Relaxed structures from a DFT study of C at the Σ13 (510)[001] symmetric tilt grain boundary in fcc Cu

They can include metastable forms and reference structures, such as a clean host or a free molecule. Learned potentials proposed many of the starting structures, and made any amorphous part.

A slab (CCu204), relaxed in r2SCAN with the first 36 atoms held:
205
Lattice="10.727 0 0 0 9.1162 0 0 0 36.42" pbc="T T F"
Cu 0.897 6.409 17.013
Cu 4.473 6.409 17.013
Cu 8.048 6.409 17.013
Cu 2.685 8.138 17.146
Cu 6.261 8.138 17.146
Cu 9.836 8.138 17.146
Cu 0.897 0.931 17.391
Cu 4.473 0.931 17.391
Cu 8.048 0.931 17.391
Cu 2.685 2.721 17.74
Cu 6.261 2.721 17.74
Cu 9.836 2.721 17.74
Cu 2.685 0.624 18.911
Cu 6.261 0.624 18.911
Cu 9.836 0.624 18.911
Cu 0.897 4.307 18.859
Cu 4.473 4.307 18.859
Cu 8.048 4.307 18.859
Cu 2.685 6.146 18.915
Cu 6.261 6.146 18.915
Cu 9.836 6.146 18.915
Cu 0.897 7.982 18.912
Cu 4.473 7.982 18.912
Cu 8.048 7.982 18.912
Cu 2.685 2.747 20.052
Cu 6.261 2.747 20.052
Cu 9.836 2.747 20.052
Cu 0.897 0.942 20.418
Cu 4.473 0.942 20.418
Cu 8.048 0.942 20.418
Cu 2.685 8.139 20.676
Cu 6.261 8.139 20.676
Cu 9.836 8.139 20.676
Cu 0.897 6.412 20.809
Cu 4.473 6.412 20.809
Cu 8.048 6.412 20.809
Cu 0.903 8.667 6.487
Cu 4.479 8.667 6.487
Cu 8.055 8.667 6.488
Cu 2.691 1.254 6.797
Cu 6.267 1.254 6.798
Cu 9.842 1.253 6.798
Cu 0.903 2.986 7.112
Cu 4.479 2.986 7.112
Cu 8.055 2.986 7.113
Cu 2.691 4.727 7.43
Cu 6.267 4.727 7.431
Cu 9.843 4.727 7.431
Cu 0.903 6.477 7.716
Cu 4.479 6.476 7.716
Cu 8.055 6.476 7.716
Cu 2.691 8.204 8.066
Cu 6.266 8.204 8.065
Cu 9.842 8.204 8.065
Cu 0.904 0.898 8.487
Cu 4.479 0.899 8.487
Cu 8.055 0.898 8.487
Cu 2.692 2.661 8.823
Cu 6.267 2.661 8.824
Cu 9.843 2.661 8.824
Cu 0.904 4.413 9.139
Cu 4.479 4.413 9.139
Cu 8.056 4.413 9.14
Cu 2.692 6.15 9.475
Cu 6.267 6.15 9.475
Cu 9.843 6.15 9.475
Cu 0.904 7.896 9.842
Cu 4.48 7.896 9.842
Cu 8.055 7.895 9.841
Cu 2.692 0.538 10.216
Cu 6.268 0.538 10.216
Cu 9.843 0.538 10.216
Cu 0.904 2.303 10.576
Cu 4.479 2.303 10.576
Cu 8.055 2.303 10.576
Cu 2.692 4.047 10.915
Cu 6.268 4.048 10.915
Cu 9.844 4.048 10.915
Cu 0.904 5.785 11.242
Cu 4.479 5.785 11.242
Cu 8.055 5.785 11.243
Cu 2.691 7.535 11.583
Cu 6.267 7.535 11.584
Cu 9.842 7.535 11.584
Cu 0.903 0.184 11.958
Cu 4.478 0.184 11.958
Cu 8.054 0.184 11.957
Cu 2.689 1.947 12.335
Cu 6.265 1.947 12.335
Cu 9.841 1.947 12.334
Cu 0.901 3.702 12.686
Cu 4.477 3.702 12.686
Cu 8.053 3.701 12.685
Cu 2.689 5.443 13.008
Cu 6.264 5.443 13.008
Cu 9.84 5.443 13.008
Cu 0.9 7.178 13.334
Cu 4.476 7.178 13.334
Cu 8.052 7.178 13.335
Cu 2.688 8.922 13.688
Cu 6.264 8.922 13.688
Cu 9.839 8.922 13.688
Cu 0.899 1.591 14.067
Cu 4.476 1.591 14.067
Cu 8.051 1.591 14.065
Cu 2.687 3.385 14.449
Cu 6.263 3.385 14.448
Cu 9.839 3.384 14.448
Cu 0.899 5.127 14.802
Cu 4.475 5.127 14.802
Cu 8.051 5.127 14.8
Cu 2.687 6.802 15.112
Cu 6.262 6.802 15.113
Cu 9.838 6.802 15.113
Cu 0.899 8.53 15.427
Cu 4.474 8.531 15.427
Cu 8.05 8.531 15.428
Cu 2.686 1.22 15.744
Cu 6.262 1.22 15.745
Cu 9.837 1.22 15.745
Cu 0.898 3.085 16.152
Cu 4.474 3.085 16.151
Cu 8.049 3.085 16.15
Cu 2.685 4.819 16.665
Cu 6.261 4.819 16.667
Cu 9.835 4.819 16.667
Cu 2.684 4.826 21.16
Cu 6.258 4.825 21.163
Cu 9.838 4.826 21.163
Cu 0.899 3.093 21.66
Cu 4.472 3.093 21.66
Cu 8.049 3.092 21.656
Cu 2.685 1.234 22.06
Cu 6.26 1.236 22.055
Cu 9.838 1.235 22.054
Cu 0.903 8.54 22.387
Cu 4.469 8.54 22.386
Cu 8.049 8.54 22.379
Cu 2.686 6.808 22.715
Cu 6.258 6.807 22.712
Cu 9.839 6.807 22.713
Cu 0.901 5.131 23.022
Cu 4.47 5.13 23.022
Cu 8.049 5.13 23.015
Cu 2.686 3.389 23.364
Cu 6.261 3.39 23.36
Cu 9.838 3.39 23.36
Cu 0.897 1.599 23.745
Cu 4.475 1.599 23.746
Cu 8.05 1.595 23.739
Cu 2.687 8.934 24.13
Cu 6.26 8.932 24.109
Cu 9.842 8.933 24.108
Cu 0.902 7.186 24.488
Cu 4.473 7.186 24.487
Cu 8.051 7.186 24.472
Cu 2.688 5.438 24.819
Cu 6.261 5.441 24.811
Cu 9.842 5.441 24.812
Cu 0.901 3.704 25.139
Cu 4.476 3.704 25.138
Cu 8.051 3.703 25.124
Cu 2.688 1.961 25.48
Cu 6.263 1.958 25.475
Cu 9.841 1.958 25.476
Cu 8.052 0.196 25.841
Cu 0.899 0.202 25.856
Cu 4.477 0.201 25.857
Cu 2.689 7.53 26.236
Cu 6.264 7.544 26.218
Cu 9.842 7.545 26.218
Cu 0.9 5.787 26.582
Cu 4.479 5.788 26.58
Cu 8.053 5.79 26.558
Cu 2.689 4.057 26.931
Cu 6.272 4.055 26.913
Cu 9.832 4.053 26.912
Cu 8.052 2.318 27.236
Cu 0.896 2.33 27.255
Cu 4.484 2.329 27.255
Cu 2.689 0.562 27.583
Cu 6.269 0.564 27.59
Cu 9.836 0.566 27.59
Cu 0.896 7.896 27.946
Cu 4.482 7.895 27.945
Cu 8.054 7.904 27.929
Cu 6.282 6.101 28.348
Cu 9.824 6.1 28.347
Cu 2.688 6.061 28.405
Cu 0.865 4.386 28.687
Cu 4.514 4.389 28.687
Cu 8.052 4.381 28.68
Cu 6.294 2.642 28.965
Cu 9.808 2.643 28.964
Cu 2.692 2.744 29.039
Cu 8.053 0.894 29.292
Cu 0.821 0.914 29.371
Cu 4.557 0.905 29.37
Cu 6.293 8.259 29.62
Cu 9.816 8.259 29.62
C 2.689 0.962 29.657
Cu 2.688 8.191 29.705
Cu 8.054 6.545 29.944
Cu 0.863 6.541 29.952
Cu 4.515 6.545 29.953

A slab (CCu204), relaxed in r2SCAN with the first 36 atoms held:
205
Lattice="10.727 0 0 0 9.1162 0 0 0 36.42" pbc="T T F"
Cu 0.897 6.409 17.013
Cu 4.473 6.409 17.013
Cu 8.048 6.409 17.013
Cu 2.685 8.138 17.146
Cu 6.261 8.138 17.146
Cu 9.836 8.138 17.146
Cu 0.897 0.931 17.391
Cu 4.473 0.931 17.391
Cu 8.048 0.931 17.391
Cu 2.685 2.721 17.74
Cu 6.261 2.721 17.74
Cu 9.836 2.721 17.74
Cu 2.685 0.624 18.911
Cu 6.261 0.624 18.911
Cu 9.836 0.624 18.911
Cu 0.897 4.307 18.859
Cu 4.473 4.307 18.859
Cu 8.048 4.307 18.859
Cu 2.685 6.146 18.915
Cu 6.261 6.146 18.915
Cu 9.836 6.146 18.915
Cu 0.897 7.982 18.912
Cu 4.473 7.982 18.912
Cu 8.048 7.982 18.912
Cu 2.685 2.747 20.052
Cu 6.261 2.747 20.052
Cu 9.836 2.747 20.052
Cu 0.897 0.942 20.418
Cu 4.473 0.942 20.418
Cu 8.048 0.942 20.418
Cu 2.685 8.139 20.676
Cu 6.261 8.139 20.676
Cu 9.836 8.139 20.676
Cu 0.897 6.412 20.809
Cu 4.473 6.412 20.809
Cu 8.048 6.412 20.809
C 0.903 1.322 6.359
Cu 0.902 8.558 6.458
Cu 4.515 8.646 6.484
Cu 8.02 8.647 6.485
Cu 2.762 1.265 6.705
Cu 9.772 1.27 6.703
Cu 6.267 1.256 6.79
Cu 0.906 3.09 7.037
Cu 4.508 3.002 7.112
Cu 8.024 3.002 7.113
Cu 6.267 4.743 7.438
Cu 9.815 4.749 7.429
Cu 2.718 4.752 7.429
Cu 0.902 6.43 7.708
Cu 4.498 6.478 7.723
Cu 8.037 6.477 7.724
Cu 2.702 8.18 8.059
Cu 6.267 8.207 8.09
Cu 9.831 8.182 8.061
Cu 0.904 0.908 8.488
Cu 4.479 0.9 8.473
Cu 8.055 0.901 8.473
Cu 2.699 2.667 8.812
Cu 6.266 2.659 8.833
Cu 9.836 2.666 8.812
Cu 0.904 4.401 9.138
Cu 4.486 4.412 9.148
Cu 8.048 4.411 9.148
Cu 2.698 6.147 9.479
Cu 6.268 6.149 9.495
Cu 9.836 6.146 9.479
Cu 0.903 7.886 9.821
Cu 4.481 7.9 9.846
Cu 8.055 7.9 9.845
Cu 2.692 0.538 10.203
Cu 6.268 0.538 10.222
Cu 9.842 0.539 10.205
Cu 0.903 2.301 10.577
Cu 4.477 2.297 10.574
Cu 8.056 2.298 10.574
Cu 2.692 4.045 10.911
Cu 6.267 4.045 10.924
Cu 9.843 4.045 10.91
Cu 0.903 5.783 11.24
Cu 4.477 5.785 11.25
Cu 8.055 5.784 11.249
Cu 2.688 7.537 11.575
Cu 6.267 7.537 11.59
Cu 9.845 7.537 11.576
Cu 0.902 0.18 11.937
Cu 4.474 0.183 11.962
Cu 8.057 0.183 11.963
Cu 2.69 1.948 12.327
Cu 6.265 1.944 12.335
Cu 9.839 1.948 12.327
Cu 0.901 3.702 12.688
Cu 4.476 3.701 12.687
Cu 8.053 3.701 12.687
Cu 2.686 5.444 13.006
Cu 6.264 5.444 13.013
Cu 9.843 5.444 13.006
Cu 0.901 7.18 13.333
Cu 4.473 7.179 13.333
Cu 8.056 7.179 13.334
Cu 2.681 8.923 13.684
Cu 6.263 8.922 13.69
Cu 9.846 8.923 13.683
Cu 0.899 1.585 14.058
Cu 4.474 1.59 14.064
Cu 8.053 1.591 14.065
Cu 2.686 3.385 14.444
Cu 6.263 3.384 14.448
Cu 9.841 3.384 14.444
Cu 0.899 5.128 14.802
Cu 4.473 5.128 14.801
Cu 8.052 5.128 14.801
Cu 2.686 6.803 15.111
Cu 6.262 6.805 15.11
Cu 9.838 6.803 15.111
Cu 0.898 8.529 15.432
Cu 4.472 8.532 15.426
Cu 8.052 8.533 15.426
Cu 2.685 1.219 15.744
Cu 6.261 1.22 15.743
Cu 9.838 1.219 15.744
Cu 0.898 3.081 16.147
Cu 4.472 3.085 16.149
Cu 8.051 3.084 16.148
Cu 2.683 4.819 16.666
Cu 6.26 4.819 16.665
Cu 9.837 4.819 16.666
Cu 2.685 4.826 21.162
Cu 6.26 4.825 21.165
Cu 9.836 4.826 21.162
Cu 0.898 3.094 21.656
Cu 4.473 3.093 21.658
Cu 8.049 3.093 21.658
Cu 2.685 1.237 22.054
Cu 6.261 1.238 22.056
Cu 9.836 1.237 22.054
Cu 0.898 8.54 22.382
Cu 4.474 8.541 22.383
Cu 8.049 8.541 22.383
Cu 2.685 6.807 22.715
Cu 6.261 6.807 22.713
Cu 9.836 6.807 22.715
Cu 0.897 5.13 23.021
Cu 4.472 5.13 23.021
Cu 8.049 5.13 23.021
Cu 2.686 3.392 23.365
Cu 6.262 3.392 23.365
Cu 9.838 3.392 23.365
Cu 0.898 1.601 23.74
Cu 4.473 1.601 23.741
Cu 8.05 1.601 23.742
Cu 2.687 8.937 24.113
Cu 6.263 8.937 24.114
Cu 9.839 8.937 24.113
Cu 0.9 7.186 24.482
Cu 4.476 7.186 24.48
Cu 8.051 7.186 24.48
Cu 2.688 5.442 24.823
Cu 6.263 5.442 24.821
Cu 9.839 5.442 24.822
Cu 0.901 3.707 25.139
Cu 4.476 3.707 25.139
Cu 8.052 3.707 25.139
Cu 2.688 1.966 25.477
Cu 6.264 1.966 25.476
Cu 9.841 1.966 25.477
Cu 0.9 0.204 25.845
Cu 4.476 0.204 25.846
Cu 8.052 0.203 25.846
Cu 2.69 7.545 26.22
Cu 6.265 7.544 26.221
Cu 9.84 7.545 26.22
Cu 0.901 5.792 26.584
Cu 4.477 5.792 26.583
Cu 8.052 5.792 26.583
Cu 2.689 4.057 26.928
Cu 6.264 4.058 26.928
Cu 9.839 4.057 26.928
Cu 0.901 2.326 27.253
Cu 4.477 2.326 27.253
Cu 8.052 2.325 27.253
Cu 2.688 0.57 27.579
Cu 6.264 0.57 27.58
Cu 9.84 0.57 27.58
Cu 0.9 7.915 27.934
Cu 4.477 7.915 27.936
Cu 8.052 7.915 27.936
Cu 2.688 6.099 28.364
Cu 6.263 6.1 28.364
Cu 9.838 6.1 28.363
Cu 0.9 4.377 28.7
Cu 4.476 4.377 28.7
Cu 8.051 4.377 28.7
Cu 2.689 2.634 28.969
Cu 6.264 2.634 28.969
Cu 9.839 2.634 28.969
Cu 0.901 0.898 29.286
Cu 4.476 0.898 29.287
Cu 8.052 0.897 29.287
Cu 2.688 8.278 29.613
Cu 6.264 8.278 29.614
Cu 9.839 8.278 29.614
Cu 0.9 6.571 29.936
Cu 4.476 6.572 29.939
Cu 8.051 6.572 29.939

A slab (CCu204), relaxed in r2SCAN with the first 36 atoms held:
205
Lattice="10.727 0 0 0 9.1162 0 0 0 36.42" pbc="T T F"
Cu 0.897 6.409 17.013
Cu 4.473 6.409 17.013
Cu 8.048 6.409 17.013
Cu 2.685 8.138 17.146
Cu 6.261 8.138 17.146
Cu 9.836 8.138 17.146
Cu 0.897 0.931 17.391
Cu 4.473 0.931 17.391
Cu 8.048 0.931 17.391
Cu 2.685 2.721 17.74
Cu 6.261 2.721 17.74
Cu 9.836 2.721 17.74
Cu 2.685 0.624 18.911
Cu 6.261 0.624 18.911
Cu 9.836 0.624 18.911
Cu 0.897 4.307 18.859
Cu 4.473 4.307 18.859
Cu 8.048 4.307 18.859
Cu 2.685 6.146 18.915
Cu 6.261 6.146 18.915
Cu 9.836 6.146 18.915
Cu 0.897 7.982 18.912
Cu 4.473 7.982 18.912
Cu 8.048 7.982 18.912
Cu 2.685 2.747 20.052
Cu 6.261 2.747 20.052
Cu 9.836 2.747 20.052
Cu 0.897 0.942 20.418
Cu 4.473 0.942 20.418
Cu 8.048 0.942 20.418
Cu 2.685 8.139 20.676
Cu 6.261 8.139 20.676
Cu 9.836 8.139 20.676
Cu 0.897 6.412 20.809
Cu 4.473 6.412 20.809
Cu 8.048 6.412 20.809
Cu 0.866 8.735 6.468
Cu 4.519 8.732 6.469
Cu 8.056 8.659 6.471
Cu 2.693 1.336 6.779
Cu 6.302 1.251 6.793
Cu 9.81 1.252 6.791
Cu 0.851 2.96 7.094
Cu 4.535 2.962 7.095
Cu 8.056 2.972 7.115
Cu 2.695 4.602 7.304
Cu 6.31 4.704 7.427
Cu 9.804 4.705 7.426
C 2.693 6.48 7.367
Cu 0.814 6.466 7.627
Cu 4.572 6.454 7.627
Cu 8.056 6.479 7.714
Cu 2.692 8.282 8.027
Cu 6.288 8.211 8.073
Cu 9.822 8.213 8.072
Cu 0.893 0.911 8.492
Cu 4.492 0.913 8.493
Cu 8.057 0.886 8.501
Cu 9.83 2.65 8.837
Cu 2.692 2.653 8.821
Cu 6.284 2.651 8.838
Cu 0.895 4.389 9.131
Cu 4.49 4.387 9.131
Cu 8.057 4.404 9.157
Cu 6.273 6.144 9.466
Cu 9.837 6.147 9.466
Cu 2.693 6.152 9.454
Cu 0.894 7.897 9.834
Cu 4.489 7.897 9.834
Cu 8.054 7.89 9.862
Cu 2.692 0.538 10.212
Cu 6.269 0.534 10.228
Cu 9.841 0.532 10.228
Cu 0.899 2.3 10.583
Cu 4.481 2.301 10.584
Cu 8.055 2.296 10.593
Cu 2.69 4.05 10.903
Cu 6.266 4.047 10.921
Cu 9.843 4.048 10.92
Cu 0.903 5.783 11.231
Cu 4.476 5.782 11.232
Cu 8.054 5.78 11.25
Cu 2.69 7.53 11.585
Cu 6.261 7.527 11.586
Cu 9.845 7.526 11.586
Cu 0.905 0.177 11.955
Cu 4.474 0.177 11.954
Cu 8.053 0.18 11.97
Cu 2.69 1.949 12.335
Cu 6.264 1.946 12.343
Cu 9.841 1.946 12.342
Cu 0.902 3.702 12.684
Cu 4.476 3.702 12.684
Cu 8.052 3.701 12.692
Cu 2.688 5.441 12.999
Cu 6.262 5.439 13.014
Cu 9.842 5.438 13.014
Cu 0.9 7.174 13.335
Cu 4.476 7.175 13.334
Cu 8.052 7.174 13.334
Cu 2.687 8.922 13.693
Cu 6.262 8.92 13.69
Cu 9.841 8.92 13.69
Cu 0.903 1.589 14.062
Cu 4.473 1.587 14.063
Cu 8.051 1.591 14.071
Cu 2.687 3.385 14.449
Cu 6.262 3.384 14.45
Cu 9.839 3.383 14.45
Cu 0.902 5.125 14.799
Cu 4.47 5.126 14.8
Cu 8.05 5.127 14.805
Cu 2.687 6.801 15.109
Cu 6.262 6.802 15.112
Cu 9.838 6.802 15.113
Cu 0.899 8.53 15.426
Cu 4.473 8.53 15.427
Cu 8.05 8.53 15.426
Cu 2.686 1.221 15.749
Cu 6.26 1.219 15.745
Cu 9.839 1.22 15.745
Cu 0.898 3.084 16.15
Cu 4.473 3.084 16.15
Cu 8.049 3.086 16.153
Cu 2.684 4.82 16.672
Cu 6.257 4.818 16.665
Cu 9.839 4.819 16.666
Cu 2.684 4.826 21.161
Cu 6.261 4.826 21.162
Cu 9.835 4.826 21.162
Cu 0.897 3.094 21.655
Cu 4.474 3.094 21.655
Cu 8.049 3.094 21.657
Cu 2.685 1.237 22.052
Cu 6.261 1.238 22.054
Cu 9.836 1.238 22.054
Cu 0.897 8.541 22.382
Cu 4.474 8.54 22.382
Cu 8.049 8.542 22.384
Cu 2.685 6.806 22.712
Cu 6.261 6.807 22.714
Cu 9.836 6.807 22.714
Cu 0.897 5.13 23.02
Cu 4.473 5.13 23.019
Cu 8.049 5.13 23.021
Cu 2.686 3.392 23.362
Cu 6.261 3.392 23.363
Cu 9.837 3.392 23.363
Cu 0.899 1.601 23.739
Cu 4.474 1.601 23.739
Cu 8.05 1.602 23.74
Cu 2.687 8.937 24.11
Cu 6.262 8.937 24.112
Cu 9.839 8.938 24.112
Cu 0.9 7.185 24.479
Cu 4.475 7.185 24.479
Cu 8.051 7.186 24.479
Cu 2.688 5.441 24.82
Cu 6.263 5.441 24.821
Cu 9.84 5.441 24.821
Cu 0.901 3.707 25.138
Cu 4.476 3.707 25.138
Cu 8.052 3.707 25.139
Cu 2.689 1.966 25.475
Cu 6.264 1.966 25.475
Cu 9.84 1.966 25.474
Cu 0.901 0.204 25.844
Cu 4.475 0.204 25.844
Cu 8.052 0.204 25.843
Cu 2.689 7.545 26.218
Cu 6.264 7.544 26.218
Cu 9.841 7.544 26.218
Cu 0.901 5.792 26.582
Cu 4.476 5.792 26.582
Cu 8.052 5.792 26.58
Cu 2.688 4.057 26.927
Cu 6.264 4.057 26.927
Cu 9.84 4.057 26.927
Cu 0.901 2.325 27.251
Cu 4.476 2.325 27.252
Cu 8.052 2.325 27.251
Cu 2.688 0.57 27.578
Cu 6.263 0.57 27.577
Cu 9.84 0.57 27.577
Cu 0.901 7.915 27.933
Cu 4.476 7.915 27.933
Cu 8.052 7.915 27.933
Cu 2.687 6.1 28.361
Cu 6.263 6.099 28.361
Cu 9.838 6.1 28.361
Cu 0.9 4.377 28.698
Cu 4.475 4.377 28.698
Cu 8.051 4.377 28.698
Cu 2.688 2.634 28.967
Cu 6.264 2.634 28.967
Cu 9.839 2.634 28.967
Cu 0.9 0.897 29.284
Cu 4.476 0.897 29.285
Cu 8.052 0.897 29.284
Cu 2.688 8.278 29.612
Cu 6.264 8.278 29.611
Cu 9.839 8.278 29.611
Cu 0.9 6.572 29.935
Cu 4.475 6.572 29.936
Cu 8.051 6.572 29.935
